Relaxed structures: Fm-3m DyH2(111) on Pnma NiSi(011)

8 cells of DyH2(111) on 3 of NiSi(011), with [1-21] along [01-1]; the film is strained by +4.9% and +2.5% in the plane and −1.0% along its normal. The learned potential PET-MAD placed the film on the substrate, for up to three pairs of terminations. DFT then relaxed up to 6 Å on each side of the interface, with the rest of the substrate held and the rest of the film rigid, and the same atoms of each slab alone.

The interface (32 Dy, 64 H, 60 Ni and 60 Si atoms), relaxed in r2SCAN+rVV10:
216
Lattice="0 6.486 0 -15.3269 0 0 0 0 38.4" pbc="T T F"
Si -14.452 1.439 6.783
Si -9.343 1.439 6.783
Si -4.234 1.439 6.783
Si -13.646 4.678 6.774
Si -8.537 4.678 6.774
Si -3.428 4.678 6.774
Ni -12.773 0.145 7.506
Ni -7.664 0.145 7.506
Ni -2.555 0.145 7.506
Ni -10.219 3.39 7.505
Ni -5.11 3.39 7.505
Ni -0.001 3.39 7.505
Ni -15.257 5.998 7.745
Ni -10.148 5.998 7.745
Ni -5.039 5.998 7.745
Ni -12.841 2.756 7.752
Ni -7.732 2.756 7.752
Ni -2.623 2.756 7.752
Si -11.15 1.446 8.428
Si -6.041 1.446 8.428
Si -0.932 1.446 8.428
Si -11.84 4.692 8.425
Si -6.731 4.692 8.425
Si -1.622 4.692 8.425
Si -14.39 2.918 9.49
Si -9.281 2.918 9.49
Si -4.172 2.918 9.49
Si -13.709 6.159 9.489
Si -8.6 6.159 9.489
Si -3.491 6.159 9.489
Ni -12.72 1.607 10.223
Ni -7.611 1.607 10.223
Ni -2.502 1.607 10.223
Ni -10.27 4.851 10.223
Ni -5.161 4.851 10.223
Ni -0.052 4.851 10.223
Ni -15.3 1.036 10.55
Ni -10.191 1.036 10.55
Ni -5.082 1.036 10.55
Ni -12.798 4.28 10.553
Ni -7.689 4.28 10.553
Ni -2.58 4.28 10.553
Si -11.139 2.966 11.335
Si -6.03 2.966 11.335
Si -0.921 2.966 11.335
Si -11.85 6.21 11.333
Si -6.741 6.21 11.333
Si -1.632 6.21 11.333
Si -13.687 1.331 12.276
Si -8.578 1.331 12.276
Si -3.469 1.331 12.276
Si -14.413 4.574 12.276
Si -9.304 4.574 12.276
Si -4.195 4.574 12.276
Ni -10.259 0.033 13.052
Ni -5.15 0.033 13.052
Ni -0.041 0.033 13.052
Ni -12.731 3.276 13.052
Ni -7.622 3.276 13.052
Ni -2.513 3.276 13.052
Ni -15.286 2.69 13.403
Ni -10.177 2.69 13.403
Ni -5.068 2.69 13.403
Ni -12.813 5.933 13.403
Ni -7.704 5.933 13.403
Ni -2.595 5.933 13.403
Si -11.858 1.392 14.179
Si -6.749 1.392 14.179
Si -1.64 1.392 14.179
Si -11.132 4.635 14.179
Si -6.023 4.635 14.179
Si -0.914 4.635 14.179
Si -13.711 3.033 15.132
Si -8.588 2.997 15.128
Si -3.46 3.007 15.141
Si -9.313 6.25 15.141
Si -4.184 6.24 15.128
Si -14.388 6.276 15.132
Ni -10.256 1.694 15.926
Ni -5.135 1.693 15.905
Ni -0.037 1.719 15.896
Ni -7.638 4.936 15.906
Ni -2.517 4.938 15.926
Ni -12.735 4.963 15.896
Ni -7.716 1.106 16.237
Ni -2.612 1.121 16.233
Ni -5.057 4.349 16.238
Ni -10.16 4.364 16.232
Ni -12.821 1.147 16.3
Ni -15.278 4.39 16.3
Si -11.839 3.09 16.943
Si -0.934 6.333 16.944
Si -6.729 3.041 16.981
Si -6.043 6.285 16.979
Si -1.588 3.04 17.07
Si -11.185 6.283 17.071
Si -9.289 1.291 18.034
Si -4.178 1.342 18.023
Si -3.484 4.534 18.035
Si -8.597 4.585 18.023
Si -14.451 1.361 18.056
Si -13.649 4.605 18.056
Ni -7.584 0.009 18.726
Ni -2.521 0.022 18.685
Ni -10.252 3.264 18.684
Ni -5.189 3.252 18.729
Ni -12.733 0.065 18.918
Ni -12.802 2.631 18.905
Ni -0.039 3.309 18.918
Ni -15.299 5.875 18.907
Ni -7.673 2.578 18.971
Ni -5.1 5.82 18.97
Ni -2.579 2.674 19.08
Ni -10.194 5.918 19.082
Si -5.923 1.301 19.737
Si -6.852 4.547 19.737
Si -0.904 1.296 19.778
Si -11.105 1.464 19.763
Si -11.869 4.537 19.777
Si -1.668 4.706 19.761
H -11.095 1.85 21.411
H -1.695 5.088 21.407
H -3.552 2.041 21.734
Dy -9.155 3.195 21.664
H -9.239 5.286 21.727
Dy -3.638 6.435 21.664
Dy -13.171 3.002 21.848
Dy -5.46 3.153 21.864
Dy -14.948 6.245 21.854
Dy -7.332 6.397 21.861
Dy -1.578 2.911 21.992
Dy -11.211 6.157 21.992
H -7.363 2.096 22.238
H -5.43 5.34 22.244
H -15.006 1.876 22.509
H -13.113 5.118 22.497
H -1.659 0.733 22.632
H -13.027 0.874 22.582
H -9.321 0.915 22.59
H -11.131 3.98 22.634
H -15.092 4.117 22.583
H -3.47 4.159 22.589
H -5.394 1.011 22.688
H -7.398 4.254 22.688
H -9.25 3.049 24.033
H -3.542 6.292 24.033
H -13.103 2.995 24.11
H -5.436 3.095 24.128
H -15.014 6.236 24.113
H -7.356 6.338 24.127
H -1.624 2.997 24.193
H -11.169 6.242 24.193
Dy -13.092 0.844 24.88
Dy -1.634 0.796 24.873
Dy -9.279 0.891 24.859
Dy -5.409 0.881 24.881
Dy -11.157 4.04 24.873
Dy -15.026 4.085 24.88
Dy -7.384 4.125 24.881
Dy -3.512 4.135 24.859
H -15.022 1.9 25.531
H -11.198 1.9 25.532
H -7.343 1.948 25.524
H -3.514 1.94 25.523
H -13.096 5.143 25.53
H -1.594 5.142 25.532
H -9.278 5.184 25.523
H -5.448 5.191 25.524
H -13.102 0.843 27.062
H -9.27 0.843 27.062
H -5.439 0.843 27.062
H -1.607 0.843 27.062
H -15.018 4.086 27.062
H -11.186 4.086 27.062
H -7.354 4.086 27.062
H -3.523 4.086 27.062
Dy -15.017 1.917 27.782
Dy -11.185 1.917 27.782
Dy -7.354 1.917 27.782
Dy -3.522 1.917 27.782
Dy -13.101 5.16 27.782
Dy -9.269 5.16 27.782
Dy -5.438 5.16 27.782
Dy -1.606 5.16 27.782
H -13.102 2.988 28.518
H -9.27 2.988 28.518
H -5.439 2.988 28.518
H -1.607 2.988 28.518
H -15.018 6.231 28.518
H -11.186 6.231 28.518
H -7.354 6.231 28.518
H -3.523 6.231 28.518
H -15.023 1.913 30.085
H -11.191 1.913 30.085
H -7.36 1.913 30.085
H -3.528 1.913 30.085
H -13.107 5.156 30.085
H -9.275 5.156 30.085
H -5.444 5.156 30.085
H -1.612 5.156 30.085
Dy -13.101 2.986 30.705
Dy -9.269 2.986 30.705
Dy -5.438 2.986 30.705
Dy -1.606 2.986 30.705
Dy -15.017 6.229 30.705
Dy -11.185 6.229 30.705
Dy -7.353 6.229 30.705
Dy -3.522 6.229 30.705
H -13.099 0.815 31.601
H -9.267 0.815 31.601
H -5.436 0.815 31.601
H -1.604 0.815 31.601
H -15.015 4.058 31.601
H -11.183 4.058 31.601
H -7.351 4.058 31.601
H -3.52 4.058 31.601

The strained slab of Fm-3m DyH2(111) alone (32 Dy and 64 H atoms), relaxed in r2SCAN+rVV10:
96
Lattice="0 6.486 0 -15.3269 0 0 0 0 24" pbc="T T F"
H -15.013 1.975 6.795
H -11.182 1.975 6.795
H -7.35 1.975 6.795
H -3.518 1.975 6.795
H -13.097 5.218 6.795
H -9.266 5.218 6.795
H -5.434 5.218 6.795
H -1.602 5.218 6.795
Dy -13.097 3.052 7.697
Dy -9.266 3.052 7.697
Dy -5.434 3.052 7.697
Dy -1.602 3.052 7.697
Dy -15.013 6.295 7.697
Dy -11.181 6.295 7.697
Dy -7.35 6.295 7.697
Dy -3.518 6.295 7.697
H -13.097 0.873 8.248
H -9.266 0.873 8.248
H -5.434 0.873 8.248
H -1.602 0.873 8.248
H -15.013 4.116 8.248
H -11.182 4.116 8.248
H -7.35 4.116 8.248
H -3.518 4.116 8.248
H -13.096 3.036 9.846
H -9.265 3.036 9.846
H -5.433 3.036 9.846
H -1.601 3.036 9.846
H -15.012 6.279 9.846
H -11.18 6.279 9.846
H -7.349 6.279 9.846
H -3.517 6.279 9.846
Dy -13.096 0.86 10.522
Dy -9.264 0.86 10.522
Dy -5.433 0.86 10.522
Dy -1.601 0.86 10.522
Dy -15.012 4.103 10.522
Dy -11.18 4.103 10.522
Dy -7.348 4.103 10.522
Dy -3.517 4.103 10.522
H -15.012 1.93 11.265
H -11.18 1.93 11.265
H -7.348 1.93 11.265
H -3.517 1.93 11.265
H -13.096 5.173 11.265
H -9.264 5.173 11.265
H -5.432 5.173 11.265
H -1.601 5.173 11.265
H -13.095 0.855 12.764
H -9.263 0.855 12.764
H -5.431 0.855 12.764
H -1.599 0.855 12.764
H -15.01 4.098 12.764
H -11.179 4.098 12.764
H -7.347 4.098 12.764
H -3.515 4.098 12.764
Dy -15.009 1.93 13.483
Dy -11.178 1.93 13.483
Dy -7.346 1.93 13.483
Dy -3.514 1.93 13.483
Dy -13.094 5.173 13.483
Dy -9.262 5.173 13.483
Dy -5.43 5.173 13.483
Dy -1.598 5.173 13.483
H -13.094 3.001 14.219
H -9.263 3.001 14.219
H -5.431 3.001 14.219
H -1.599 3.001 14.219
H -15.01 6.244 14.219
H -11.179 6.244 14.219
H -7.347 6.244 14.219
H -3.515 6.244 14.219
H -15.015 1.926 15.786
H -11.184 1.926 15.786
H -7.352 1.926 15.786
H -3.52 1.926 15.786
H -13.1 5.169 15.786
H -9.268 5.169 15.786
H -5.436 5.169 15.786
H -1.605 5.169 15.786
Dy -13.093 2.998 16.407
Dy -9.262 2.998 16.407
Dy -5.43 2.998 16.407
Dy -1.598 2.998 16.407
Dy -15.009 6.241 16.407
Dy -11.178 6.241 16.407
Dy -7.346 6.241 16.407
Dy -3.514 6.241 16.407
H -13.091 0.828 17.302
H -9.26 0.828 17.302
H -5.428 0.828 17.302
H -1.596 0.828 17.302
H -15.007 4.071 17.302
H -11.176 4.071 17.302
H -7.344 4.071 17.302
H -3.512 4.071 17.302
